Relaxed structures from a DFT study of the 180° domain wall on (10-10) in wurtzite Ga0.750Y0.250N

They can include metastable forms and reference structures, such as a clean host or a free molecule. Learned potentials proposed many of the starting structures, and made any amorphous part.

The alloy with the wall at one place (81 Ga, 108 N and 27 Y atoms), relaxed in r2SCAN+rVV10:
216
Lattice="10.5028 0 0 0 10.0407 0 -0.0466 1.6032 26.0833" pbc="T T T"
N 2.872 2.75 0.844
N 8.19 2.71 0.892
N 2.718 8.892 0.872
N 8.095 8.91 0.88
Ga 4.831 2.509 0.977
Ga 4.911 5.826 1.028
Ga 4.809 9.041 0.979
Y 10.343 8.976 1.016
Ga 10.14 2.536 1.055
N 8.216 5.845 1.149
Ga 10.189 5.738 1.155
N 2.974 5.841 1.214
Y 2.35 0.838 1.84
N 5.212 0.755 1.784
Y 7.535 0.765 1.783
N 5.554 4.133 1.902
Ga 2.266 4.23 1.91
Ga 7.525 4.226 1.904
N 5.517 7.444 1.948
N 0.037 0.9 2.034
N 0.31 4.11 1.982
Ga 7.508 7.428 1.977
Ga 2.305 7.362 2.091
N 0.383 7.187 2.196
N 2.928 4.291 3.706
N 8.192 4.338 3.73
Ga 4.867 4.227 3.808
Ga 10.112 4.186 3.849
Ga 4.891 7.35 3.828
Ga 10.035 0.75 3.936
N 8.204 7.419 3.876
N 2.759 0.639 3.964
N 8.043 0.594 3.963
Y 4.961 0.712 3.982
Ga 10.148 7.367 3.97
N 2.906 7.472 3.968
N 5.696 8.829 4.656
N 10.431 2.478 4.836
Ga 2.282 5.765 4.757
N 5.546 5.777 4.8
Ga 7.5 5.824 4.756
Ga 7.59 8.981 4.83
Y 2.235 2.547 4.877
Y 7.633 2.561 4.917
N 5.311 2.709 4.904
N 0.293 5.759 4.921
N 0.166 9.083 4.89
Ga 2.159 9.103 4.852
N 3.02 5.444 6.558
Ga 4.938 5.601 6.722
N 8.09 5.66 6.675
Y 5.077 8.901 6.708
N 2.876 9.142 6.656
Ga 4.805 2.534 6.78
Ga 10.039 5.758 6.765
N 8.004 9.048 6.827
Ga 10.014 9.019 6.834
N 2.818 2.337 7.026
N 8.104 2.444 7.042
Y 10.248 2.374 7.133
N 5.496 0.876 7.377
Y 2.166 7.281 7.568
Ga 2.342 0.592 7.716
Ga 7.413 0.783 7.667
Ga 2.328 4.067 7.725
Ga 7.451 4.098 7.732
Ga 7.565 7.244 7.722
N 5.479 4.058 7.765
N 0.373 4.401 7.779
N 5.539 7.082 7.843
N 10.411 7.383 7.779
N 0.394 10.405 7.84
Y 5.164 0.748 9.588
N 7.434 0.866 9.587
N 2.316 3.951 9.641
Ga 0.356 4.144 9.683
N 7.601 4.091 9.672
N 7.649 7.184 9.673
N 2.227 7.516 9.726
Ga 0.49 10.632 9.735
N 2.567 0.667 9.773
Ga 5.599 4.124 9.75
Ga 5.649 7.227 9.775
Ga 0.257 7.443 9.762
N 10.154 2.361 10.158
Ga 8.186 2.411 10.38
Ga 2.968 2.463 10.626
Ga 8.265 5.619 10.621
Y 8.105 9.133 10.614
N 4.928 2.598 10.708
N 5.024 5.696 10.679
N 4.998 8.833 10.735
Ga 2.984 8.963 10.698
N 10.341 9.109 10.748
Y 2.828 5.722 10.832
N 10.302 5.731 10.776
Y 0.032 2.404 12.41
N 7.77 2.39 12.435
N 2.245 2.565 12.388
N 7.508 5.482 12.415
Ga 5.675 2.407 12.483
Ga 5.573 5.646 12.526
N 2.361 8.892 12.522
Ga 0.396 8.987 12.632
Ga 5.555 9.082 12.631
N 7.483 9.228 12.745
Ga 0.378 5.781 12.776
N 2.305 5.729 13.031
N 4.912 4.004 13.337
Ga 2.944 3.969 13.527
Ga 8.225 4.052 13.48
N 5.045 7.373 13.544
N 5.038 10.821 13.467
Ga 8.175 10.818 13.54
N 10.155 4.216 13.611
Y 8.089 7.278 13.553
Ga 3.03 7.432 13.628
N 10.304 7.429 13.598
Y 2.81 10.803 13.585
N 10.25 10.576 13.662
N 7.453 1.053 15.306
N 2.273 3.664 15.343
Ga 0.301 3.929 15.419
Y 5.602 3.911 15.421
N 7.83 4.097 15.38
N 2.334 7.698 15.413
Ga 5.529 10.775 15.408
Ga 5.531 7.35 15.491
Ga 0.393 7.533 15.456
N 7.486 7.189 15.643
Ga 0.336 10.683 15.562
N 2.253 10.697 15.741
N 4.799 5.761 16.237
Y 2.611 5.682 16.304
N 10.189 2.308 16.412
Ga 8.233 2.474 16.359
Ga 8.358 5.645 16.413
N 10.451 5.727 16.369
N 5.02 9.1 16.352
Y 8.057 9.186 16.351
Ga 2.89 2.255 16.543
Ga 3.007 9.121 16.509
N 10.284 9.063 16.505
N 4.809 2.138 16.555
N 7.433 2.537 18.136
N 7.631 5.557 18.202
Ga 0.366 2.333 18.282
Y 5.396 5.61 18.327
Ga 0.393 5.686 18.326
Ga 0.46 9.074 18.334
Ga 5.486 9.178 18.32
Ga 5.494 2.257 18.365
N 2.306 2.362 18.41
N 2.422 9.075 18.411
N 7.404 9.198 18.4
N 2.41 5.657 18.586
N 10.139 4.002 19.015
Ga 8.18 4.015 19.153
N 10.394 7.373 19.156
N 4.939 7.569 19.169
Ga 2.987 7.426 19.332
Y 8.174 7.376 19.299
N 10.394 10.723 19.326
N 4.885 3.731 19.433
Ga 2.958 3.918 19.42
N 4.939 10.727 19.421
Ga 2.944 10.762 19.361
Y 8.16 10.924 19.42
Ga 5.611 3.872 21.228
Y 0.154 3.976 21.199
N 7.667 3.966 21.179
N 2.321 10.805 21.238
N 2.372 3.938 21.262
Y 0.409 7.436 21.323
N 2.683 7.434 21.303
Y 5.384 7.511 21.313
Ga 0.351 10.764 21.286
Ga 5.514 10.811 21.379
N 7.685 7.406 21.485
N 7.439 10.793 21.498
N 4.916 5.476 21.995
Ga 2.998 5.569 22.102
Ga 2.986 2.37 22.247
Ga 8.183 5.656 22.247
Ga 2.972 9.231 22.212
N 10.092 2.203 22.315
N 4.952 2.373 22.323
Ga 8.149 9.169 22.294
N 10.102 9.243 22.251
Ga 8.145 2.327 22.359
N 10.128 5.709 22.438
N 4.859 9.344 22.423
N 2.372 5.539 23.964
N 2.203 9.303 23.953
Ga 0.311 2.341 24.131
N 2.271 2.353 24.128
N 7.604 5.503 24.054
Y 5.415 5.606 24.141
Ga 0.294 9.216 24.058
N 7.481 9.257 24.093
Ga 5.563 2.295 24.227
N 7.539 2.389 24.249
Ga 0.373 5.604 24.202
Ga 5.543 9.193 24.239
N 10.146 10.769 24.922
Ga 2.893 3.983 24.997
Ga 8.258 4.035 25.039
Y 8.188 7.402 25.038
Ga 8.182 10.75 25.025
Ga 2.908 10.752 24.981
N 10.264 3.981 25.12
Y 2.613 7.468 25.127
N 4.874 10.757 25.126
N 4.841 3.789 25.158
N 0.053 7.413 25.185
N 5.038 7.555 25.163

The alloy with the wall at one place (81 Ga, 108 N and 27 Y atoms), relaxed in r2SCAN+rVV10:
216
Lattice="10.5028 0 0 0 10.0407 0 -0.0466 1.6032 26.0833" pbc="T T T"
N 2.883 2.727 0.858
N 8.187 2.715 0.869
N 2.726 8.87 0.87
N 8.095 8.874 0.864
Ga 4.843 2.484 0.979
Ga 10.135 2.531 1.03
Y 10.338 8.93 0.996
Ga 4.819 9.023 0.973
Ga 4.916 5.812 1.054
Ga 10.192 5.72 1.156
N 2.981 5.825 1.226
N 8.217 5.829 1.167
N 5.271 0.731 1.748
Y 2.305 0.814 1.821
Y 7.589 0.752 1.763
N 5.557 4.105 1.927
Ga 2.273 4.212 1.919
Ga 7.529 4.209 1.915
N 10.49 0.868 1.994
N 0.317 4.091 1.963
N 5.517 7.436 1.979
Ga 7.507 7.412 1.991
Ga 2.315 7.346 2.11
N 0.391 7.161 2.203
N 2.929 4.285 3.717
N 8.203 4.299 3.742
Ga 10.131 4.149 3.832
Ga 4.857 4.195 3.828
N 2.783 0.572 3.914
Y 4.978 0.636 3.921
Ga 10.03 0.728 3.914
Ga 4.89 7.325 3.87
N 8.2 7.406 3.888
N 8.024 0.579 3.967
Ga 10.149 7.345 3.972
N 2.909 7.45 3.989
N 5.676 8.796 4.747
N 0.022 2.444 4.752
Ga 2.28 5.748 4.782
N 5.563 5.734 4.812
Ga 7.526 5.798 4.776
Y 2.349 2.49 4.866
Y 7.549 2.542 4.911
N 5.209 2.619 4.943
N 0.293 5.722 4.913
Ga 7.58 8.962 4.859
N 0.166 9.07 4.869
Ga 2.166 9.083 4.875
N 3.021 5.455 6.582
Ga 4.95 5.602 6.722
N 8.104 5.654 6.687
N 2.851 9.18 6.69
Ga 10.065 5.746 6.757
Y 5.077 8.969 6.801
N 7.991 9.036 6.838
Ga 9.996 9.01 6.791
Ga 4.797 2.483 6.862
Y 10.308 2.418 6.982
N 8.135 2.452 6.989
N 2.761 2.311 7.051
N 5.588 0.906 7.625
Y 2.209 7.291 7.636
Ga 7.516 0.797 7.736
Ga 7.527 7.232 7.743
N -0.008 7.388 7.714
Ga 2.205 0.579 7.806
Ga 2.316 4.074 7.769
N 5.525 4.062 7.768
Ga 7.476 4.077 7.771
N 0.256 10.445 7.818
N 0.384 4.397 7.864
N 5.556 7.088 7.882
Ga 10.139 0.673 9.611
N 8.141 0.879 9.582
N 3 3.936 9.551
Ga 4.927 4.091 9.637
N 8.131 4.087 9.607
Ga 10.108 4.182 9.631
N 8.139 7.143 9.574
Ga 10.075 7.286 9.634
N 2.663 0.626 9.728
Y 4.888 0.717 9.713
Ga 4.92 7.332 9.729
N 2.953 7.528 9.677
N 0.272 2.425 10.273
Ga 2.216 2.395 10.428
Ga 7.529 2.48 10.535
N 5.594 2.579 10.628
Ga 7.441 5.63 10.567
Ga 2.136 9.022 10.625
N 0.221 5.741 10.654
N 5.401 5.703 10.712
N 5.563 8.879 10.708
N 0.071 9.028 10.682
Y 7.775 9.043 10.676
Y 2.454 5.689 10.797
N 2.849 2.614 12.313
N 8.205 5.495 12.334
N 8.011 2.362 12.428
Ga 4.852 2.553 12.396
N 2.877 8.837 12.415
Y 10.238 2.335 12.481
Ga 10.134 5.7 12.516
Ga 4.851 8.893 12.503
Ga 4.913 5.749 12.7
Ga 10.163 9.116 12.698
N 8.209 9.304 12.863
N 2.977 5.739 13.005
N 5.574 4.05 13.333
Ga 7.564 4.001 13.322
Ga 7.307 0.871 13.402
N 5.215 10.763 13.385
Ga 2.268 4.032 13.524
N 0.306 4.206 13.517
N 0.092 7.374 13.505
Ga 2.205 7.434 13.521
N 5.497 7.41 13.543
Y 7.761 7.274 13.574
N 0.406 10.607 13.608
Y 2.686 10.743 13.579
N 7.291 1.157 15.296
N 7.948 4.135 15.278
N 2.268 3.701 15.435
N 2.229 7.719 15.418
Y 5.663 3.903 15.509
Ga 0.26 3.972 15.456
Ga 5.551 7.396 15.518
Ga 0.291 7.513 15.515
Ga 0.442 10.693 15.549
Ga 5.405 10.785 15.493
N 7.552 7.262 15.739
N 2.349 10.723 15.797
N 4.856 5.792 16.239
Ga 8.239 2.503 16.298
Y 2.678 5.725 16.272
Y 8.071 9.311 16.275
N 10.187 2.295 16.386
Ga 8.355 5.66 16.406
N 10.411 5.735 16.384
N 4.981 9.093 16.377
Ga 2.985 9.104 16.522
N 10.276 9.117 16.484
N 4.78 2.171 16.61
Ga 2.888 2.295 16.594
N 7.433 2.563 18.093
N 7.602 5.547 18.188
Ga 0.354 2.336 18.277
Ga 0.412 5.689 18.316
Ga 0.45 9.089 18.325
Ga 5.494 9.196 18.327
N 7.407 9.262 18.341
Ga 5.5 2.267 18.392
N 2.286 2.369 18.449
Y 5.378 5.623 18.354
N 2.41 9.072 18.423
N 2.431 5.665 18.567
N 10.139 4.011 19.004
Ga 8.178 4.026 19.141
N 10.383 7.379 19.117
Y 8.161 7.41 19.206
N 4.946 7.591 19.182
Ga 2.987 7.434 19.343
N 10.384 10.726 19.323
N 4.881 3.735 19.45
Ga 2.953 3.925 19.432
N 4.936 10.734 19.432
Ga 2.939 10.765 19.368
Y 8.154 10.957 19.404
Ga 5.611 3.874 21.239
Y 0.152 3.972 21.192
N 7.668 3.96 21.171
N 2.321 10.802 21.244
N 2.369 3.947 21.274
Y 0.374 7.434 21.292
N 2.659 7.43 21.303
Y 5.419 7.512 21.316
Ga 0.352 10.763 21.282
N 7.723 7.408 21.418
Ga 5.511 10.807 21.386
N 7.438 10.788 21.487
N 4.916 5.486 21.993
Ga 2.994 5.581 22.108
Ga 2.985 2.37 22.25
Ga 8.189 5.663 22.224
Ga 2.966 9.218 22.21
N 10.108 9.242 22.245
N 10.092 2.2 22.309
N 4.951 2.371 22.328
Ga 8.158 9.164 22.272
Ga 8.145 2.321 22.352
N 10.133 5.706 22.43
N 4.856 9.332 22.423
N 2.379 5.542 23.976
N 7.601 5.512 24.031
Ga 0.296 9.206 24.049
N 2.206 9.294 23.954
Ga 0.311 2.336 24.125
N 2.271 2.349 24.133
Y 5.409 5.604 24.143
N 7.484 9.241 24.071
Ga 5.564 2.289 24.23
N 7.539 2.382 24.242
Ga 0.377 5.608 24.194
Ga 5.545 9.182 24.238
N 10.144 10.762 24.908
Ga 2.895 3.979 25.004
Ga 8.255 4.039 25.016
Ga 2.911 10.744 24.979
Ga 8.182 10.736 25.009
N 10.263 3.981 25.102
Y 8.177 7.397 25.054
Y 2.617 7.469 25.141
N 4.877 10.745 25.121
N 4.844 3.785 25.157
N 0.047 7.412 25.183
N 5.053 7.549 25.186

The alloy with the wall at one place (81 Ga, 108 N and 27 Y atoms), relaxed in r2SCAN+rVV10:
216
Lattice="10.5028 0 0 0 10.0407 0 -0.0466 1.6032 26.0833" pbc="T T T"
N 2.883 2.738 0.85
N 8.19 2.72 0.887
N 2.724 8.874 0.867
N 8.097 8.883 0.882
Ga 4.843 2.496 0.972
Ga 10.137 2.536 1.043
Ga 4.915 5.816 1.05
Y 10.338 8.938 1.01
Ga 4.817 9.027 0.971
Ga 10.193 5.727 1.163
N 2.98 5.832 1.223
N 8.218 5.835 1.178
N 5.263 0.739 1.744
Y 2.311 0.821 1.813
Y 7.581 0.759 1.771
N 5.556 4.112 1.926
Ga 2.272 4.22 1.916
Ga 7.527 4.215 1.924
N -0.004 0.876 2.004
N 0.317 4.098 1.971
N 5.516 7.44 1.975
Ga 7.505 7.418 1.998
Ga 2.314 7.352 2.108
N 0.392 7.166 2.209
N 2.928 4.294 3.714
N 8.2 4.307 3.75
Ga 4.855 4.205 3.823
Ga 10.128 4.157 3.837
N 2.78 0.581 3.909
Y 4.974 0.648 3.919
Ga 10.029 0.736 3.919
Ga 4.888 7.332 3.863
N 8.2 7.411 3.894
N 8.024 0.587 3.972
Ga 10.148 7.351 3.976
N 2.907 7.458 3.986
N 5.677 8.805 4.731
N 0.016 2.453 4.758
N 5.56 5.744 4.808
Ga 2.278 5.756 4.778
Ga 7.522 5.806 4.78
Y 2.34 2.498 4.856
Y 7.549 2.549 4.918
N 5.209 2.632 4.933
N 0.291 5.729 4.919
Ga 7.58 8.969 4.858
N 0.163 9.076 4.872
Ga 2.163 9.092 4.868
N 3.017 5.465 6.576
Ga 4.946 5.612 6.714
N 8.099 5.66 6.692
N 2.848 9.192 6.682
Ga 4.793 2.497 6.846
Ga 10.06 5.754 6.762
Y 5.074 8.976 6.782
N 7.987 9.042 6.839
Ga 9.99 9.015 6.793
N 2.755 2.322 7.04
Y 10.307 2.431 6.989
N 8.136 2.467 6.996
N 5.592 0.916 7.589
Y 2.2 7.303 7.622
Ga 7.517 0.807 7.732
Ga 7.521 7.237 7.745
N 10.488 7.395 7.721
Ga 2.194 0.589 7.792
Ga 2.311 4.085 7.761
N 5.521 4.072 7.758
Ga 7.472 4.086 7.781
N 0.247 10.453 7.817
N 0.378 4.411 7.876
N 5.551 7.1 7.866
N 2.995 3.944 9.537
Ga 10.131 0.677 9.612
N 8.139 0.888 9.578
Ga 4.92 4.101 9.623
N 8.117 4.091 9.626
Ga 10.092 4.188 9.639
N 8.133 7.141 9.577
Ga 10.067 7.289 9.642
N 2.646 0.636 9.711
Y 4.869 0.727 9.666
Ga 4.904 7.349 9.704
N 2.939 7.534 9.665
N 0.26 2.432 10.273
Ga 2.207 2.406 10.415
Ga 7.514 2.474 10.543
N 5.579 2.571 10.594
Ga 7.446 5.637 10.589
Ga 2.123 9.032 10.608
N 0.194 5.739 10.683
N 5.399 5.725 10.675
N 5.547 8.904 10.677
N 0.064 9.023 10.682
Y 7.762 9.047 10.663
Y 2.421 5.693 10.777
N 2.824 2.64 12.291
N 7.996 2.347 12.436
Ga 4.857 2.542 12.364
N 8.205 5.523 12.384
N 2.854 8.87 12.393
Y 10.217 2.363 12.474
Ga 4.828 8.956 12.463
Ga 10.136 5.729 12.563
Ga 4.871 5.773 12.617
Ga 10.16 9.079 12.704
N 8.207 9.234 12.835
N 2.937 5.747 12.975
N 5.612 4.093 13.196
Ga 7.537 3.99 13.338
Ga 7.4 0.83 13.489
Ga 2.212 4.051 13.546
N 5.393 7.444 13.495
Ga 2.192 7.457 13.541
Y 2.611 10.769 13.529
N 5.296 10.805 13.456
N 0.26 4.204 13.617
Y 7.595 7.271 13.601
N 0.176 7.377 13.565
N 0.394 10.61 13.592
N 8.254 1.032 15.235
N 2.887 3.719 15.312
Y 5.085 3.847 15.284
N 8.016 4.064 15.337
N 2.844 7.727 15.343
Ga 4.801 7.557 15.352
Ga 10.188 10.811 15.38
Ga 10.087 4.078 15.475
Ga 10.187 7.328 15.545
Ga 4.856 10.682 15.556
N 8.265 7.18 15.689
N 2.931 10.749 15.742
N 5.293 5.858 16.147
Y 2.519 5.713 16.235
N 0.236 2.386 16.343
Ga 7.573 2.415 16.344
N 5.469 9.065 16.316
Y 7.734 9.2 16.345
Ga 2.245 2.332 16.43
Ga 7.423 5.636 16.37
N 0.279 5.671 16.363
N 0.139 9.117 16.401
Ga 2.224 9.15 16.441
N 5.62 2.094 16.496
Ga 0.317 2.353 18.327
N 7.579 2.466 18.274
N 7.411 5.47 18.266
Ga 0.445 5.667 18.296
Ga 5.492 9.149 18.308
Ga 5.593 2.228 18.427
N 2.297 2.355 18.407
Y 5.186 5.606 18.361
Ga 0.361 9.087 18.395
N 2.329 9.085 18.423
N 2.52 5.646 18.536
N 7.437 9.12 18.477
N 10.146 4.048 19.029
N 10.391 7.336 19.125
Ga 8.186 4.011 19.176
Y 8.169 7.261 19.247
N 4.884 7.595 19.175
Ga 2.947 7.463 19.326
Ga 2.943 10.759 19.317
N 4.892 3.672 19.45
Ga 2.962 3.867 19.422
N 4.939 10.699 19.4
N 10.394 10.745 19.36
Y 8.181 10.831 19.505
Ga 5.624 3.871 21.232
Y 0.148 3.982 21.217
N 7.678 3.971 21.207
N 2.337 10.806 21.227
N 2.366 3.942 21.258
Y 0.359 7.435 21.312
N 2.634 7.433 21.292
Y 5.426 7.524 21.288
Ga 0.374 10.773 21.313
Ga 5.497 10.805 21.392
N 7.726 7.403 21.459
N 7.413 10.79 21.561
N 4.913 5.494 21.956
Ga 2.991 5.585 22.083
Ga 2.986 2.372 22.245
Ga 2.961 9.217 22.201
N 10.093 2.204 22.326
N 4.948 2.375 22.331
Ga 8.183 5.658 22.258
Ga 8.149 9.157 22.309
N 10.103 9.252 22.255
Ga 8.143 2.33 22.378
N 4.849 9.323 22.424
N 10.129 5.712 22.456
N 2.202 9.298 23.949
N 2.386 5.545 23.963
Ga 0.31 2.339 24.141
N 2.271 2.352 24.131
N 7.585 5.505 24.057
Y 5.394 5.611 24.119
Ga 0.293 9.208 24.062
N 7.481 9.236 24.106
Ga 5.565 2.292 24.233
Ga 0.383 5.61 24.21
Ga 5.541 9.18 24.24
N 7.54 2.385 24.269
N 10.143 10.763 24.921
Ga 2.898 3.984 24.997
Ga 8.251 4.04 25.039
Ga 2.91 10.746 24.975
Ga 8.179 10.738 25.028
N 4.846 3.794 25.15
N 10.264 3.984 25.117
Y 8.174 7.388 25.068
Y 2.619 7.473 25.137
N 4.875 10.747 25.12
N 0.05 7.413 25.193
N 5.047 7.545 25.183
